Relaxed structures from a DFT study of an α-In2Se3-type monolayer of In2S3; at +2% biaxial strain

They can include metastable forms, forms that only their symmetry keeps from distorting, and reference structures, such as a clean host or a free molecule. Many lattices were held, and may come from another functional.

A free-standing sheet (2 In and 3 S atoms), relaxed in r2SCAN+rVV10:
5
Lattice="3.4182 -1.9735 0 3.4182 1.9735 0 0 0 21" pbc="T T F"
S 5.469 0 7.597
In 0.912 0 8.742
S 3.19 0 10.5
In 5.469 0 12.258
S 0.912 0 13.403

A free-standing sheet (2 In and 3 S atoms), relaxed in r2SCAN+rVV10:
5
Lattice="3.4182 -1.9735 0 3.4182 1.9735 0 0 0 21" pbc="T T F"
S 0.005 0.001 7.378
In 2.284 0.001 8.476
S 2.277 -0.001 10.863
In 4.554 -0.001 12.47
S 6.832 0 13.634

A free-standing sheet (2 In and 3 S atoms), relaxed in r2SCAN+rVV10:
5
Lattice="3.4182 -1.9735 0 3.4182 1.9735 0 0 0 21" pbc="T T F"
S 5.677 0 7.527
In 1.093 0 8.659
S 2.781 0 10.539
In 5.506 0 12.31
S 0.895 0 13.465

A free-standing sheet (2 In and 3 S atoms), relaxed in r2SCAN+rVV10:
5
Lattice="3.4182 -1.9735 0 3.4182 1.9735 0 0 0 21" pbc="T T F"
S 2.735 0 7.372
In 5.013 0 8.47
S 5.013 0 10.858
In 2.735 0 12.464
S 0.456 0 13.628

A free-standing sheet (2 In and 3 S atoms), relaxed in r2SCAN+rVV10:
5
Lattice="3.4182 -1.9735 0 3.4182 1.9735 0 0 0 21" pbc="T T F"
S 5.581 0.009 7.539
In 1.011 -0.036 8.684
S 2.85 0.197 10.5
In 5.551 -0.068 12.316
S 0.959 -0.101 13.461

A free-standing sheet (2 In and 3 S atoms), relaxed in r2SCAN+rVV10 while held at one point of the path of reversal:
5
Lattice="3.4182 -1.9735 0 3.4182 1.9735 0 0 0 21" pbc="T T F"
S 5.581 0.011 7.544
In 1.012 -0.035 8.689
S 2.85 0.196 10.505
In 5.55 -0.07 12.321
S 0.959 -0.102 13.465

A free-standing sheet (2 In and 3 S atoms), relaxed in r2SCAN:
5
Lattice="3.4351 -1.9832 0 3.4351 1.9832 0 0 0 21" pbc="T T F"
S 5.496 0 7.601
In 0.916 0 8.737
S 3.206 0 10.5
In 5.496 0 12.263
S 0.916 0 13.399

A free-standing sheet (2 In and 3 S atoms), relaxed in r2SCAN:
5
Lattice="3.4351 -1.9832 0 3.4351 1.9832 0 0 0 21" pbc="T T F"
S 6.868 0 7.321
In 2.288 0 8.409
S 2.29 0 10.799
In 4.582 0 12.408
S 0.002 0 13.563

A free-standing sheet (2 In and 3 S atoms), relaxed in r2SCAN:
5
Lattice="3.4351 -1.9832 0 3.4351 1.9832 0 0 0 21" pbc="T T F"
S 2.748 0 7.378
In 5.038 0 8.467
S 5.038 0 10.858
In 2.748 0 12.466
S 0.458 0 13.621

A free-standing sheet (2 In and 3 S atoms), relaxed in r2SCAN:
5
Lattice="3.4351 -1.9832 0 3.4351 1.9832 0 0 0 21" pbc="T T F"
S 5.635 0.037 7.531
In 1.039 -0.012 8.666
S 2.836 0.214 10.5
In 5.568 -0.101 12.334
S 0.953 -0.138 13.469

A free-standing sheet (2 In and 3 S atoms), relaxed in r2SCAN while held at one point of the path of reversal:
5
Lattice="3.4351 -1.9832 0 3.4351 1.9832 0 0 0 21" pbc="T T F"
S 5.635 0.038 7.536
In 1.039 -0.011 8.671
S 2.836 0.213 10.505
In 5.568 -0.101 12.338
S 0.953 -0.138 13.473

A free-standing sheet (2 In and 3 S atoms), relaxed in PBEsol:
5
Lattice="3.4104 -1.969 0 3.4104 1.969 0 0 0 21" pbc="T T F"
S 5.457 0 7.608
In 0.909 0 8.758
S 3.183 0 10.5
In 5.457 0 12.242
S 0.909 0 13.392

A free-standing sheet (2 In and 3 S atoms), relaxed in PBEsol:
5
Lattice="3.4104 -1.969 0 3.4104 1.969 0 0 0 21" pbc="T T F"
S 0.003 0.001 7.383
In 2.278 0.001 8.49
S 2.272 -0.001 10.88
In 4.545 -0.001 12.459
S 6.817 0 13.629

A free-standing sheet (2 In and 3 S atoms), relaxed in PBEsol:
5
Lattice="3.4104 -1.969 0 3.4104 1.969 0 0 0 21" pbc="T T F"
S 5.627 0 7.547
In 1.054 0 8.685
S 2.792 0 10.529
In 5.521 0 12.289
S 0.921 0 13.449

A free-standing sheet (2 In and 3 S atoms), relaxed in PBEsol:
5
Lattice="3.4104 -1.969 0 3.4104 1.969 0 0 0 21" pbc="T T F"
S 2.728 0 7.377
In 5.002 0 8.484
S 5.002 0 10.875
In 2.728 0 12.453
S 0.455 0 13.622

A free-standing sheet (2 In and 3 S atoms), relaxed in PBEsol:
5
Lattice="3.4104 -1.969 0 3.4104 1.969 0 0 0 21" pbc="T T F"
S 5.559 -0.003 7.554
In 0.999 -0.049 8.704
S 2.851 0.192 10.5
In 5.543 -0.053 12.296
S 0.963 -0.087 13.446

A free-standing sheet (2 In and 3 S atoms), relaxed in PBEsol while held at one point of the path of reversal:
5
Lattice="3.4104 -1.969 0 3.4104 1.969 0 0 0 21" pbc="T T F"
S 5.558 -0.004 7.559
In 0.998 -0.05 8.709
S 2.85 0.192 10.504
In 5.544 -0.053 12.301
S 0.964 -0.085 13.451

A free-standing sheet (2 In and 3 S atoms), relaxed in LDA:
5
Lattice="3.379 -1.9509 0 3.379 1.9509 0 0 0 21" pbc="T T F"
S 5.406 0 7.626
In 0.901 0 8.773
S 3.154 0 10.5
In 5.406 0 12.227
S 0.901 0 13.374

A free-standing sheet (2 In and 3 S atoms), relaxed in LDA:
5
Lattice="3.379 -1.9509 0 3.379 1.9509 0 0 0 21" pbc="T T F"
S 0.001 0 7.401
In 2.254 0 8.503
S 2.252 -0.001 10.879
In 4.505 0 12.444
S 6.756 0 13.611

A free-standing sheet (2 In and 3 S atoms), relaxed in LDA:
5
Lattice="3.379 -1.9509 0 3.379 1.9509 0 0 0 21" pbc="T T F"
S 5.543 0 7.577
In 1.015 0 8.713
S 2.791 0 10.519
In 5.487 0 12.269
S 0.933 0 13.423

A free-standing sheet (2 In and 3 S atoms), relaxed in LDA:
5
Lattice="3.379 -1.9509 0 3.379 1.9509 0 0 0 21" pbc="T T F"
S 2.703 0 7.395
In 4.956 0 8.497
S 4.956 0 10.874
In 2.703 0 12.438
S 0.451 0 13.604

A free-standing sheet (2 In and 3 S atoms), relaxed in LDA:
5
Lattice="3.379 -1.9509 0 3.379 1.9509 0 0 0 21" pbc="T T F"
S 5.496 -0.013 7.579
In 0.98 -0.056 8.725
S 2.841 0.18 10.5
In 5.494 -0.041 12.275
S 0.957 -0.071 13.421

A free-standing sheet (2 In and 3 S atoms), relaxed in LDA while held at one point of the path of reversal:
5
Lattice="3.379 -1.9509 0 3.379 1.9509 0 0 0 21" pbc="T T F"
S 5.496 -0.014 7.583
In 0.98 -0.057 8.73
S 2.841 0.181 10.504
In 5.494 -0.041 12.28
S 0.958 -0.07 13.426
